Relaxed surfaces of HgP4 (P-3m1)

Miller indices refer to the conventional cell with roughly a = 3.3 Å, c = 12.0 Å. A slab's termination, or an adsorbate's site, needn't be the most stable one. Unless it was free, the lattice is the bulk crystal's, which may come from another functional.

A (0001) slab (HgP4), relaxed in r2SCAN+D4:
5
Lattice="3.2652 0 0 -1.6326 2.8277 0 0 0 22.894" pbc="T T F"
P 0 1.885 7.067
P 1.633 0.943 8.29
Hg 0 0 11.447
P 0 1.885 14.603
P 1.633 0.943 15.827
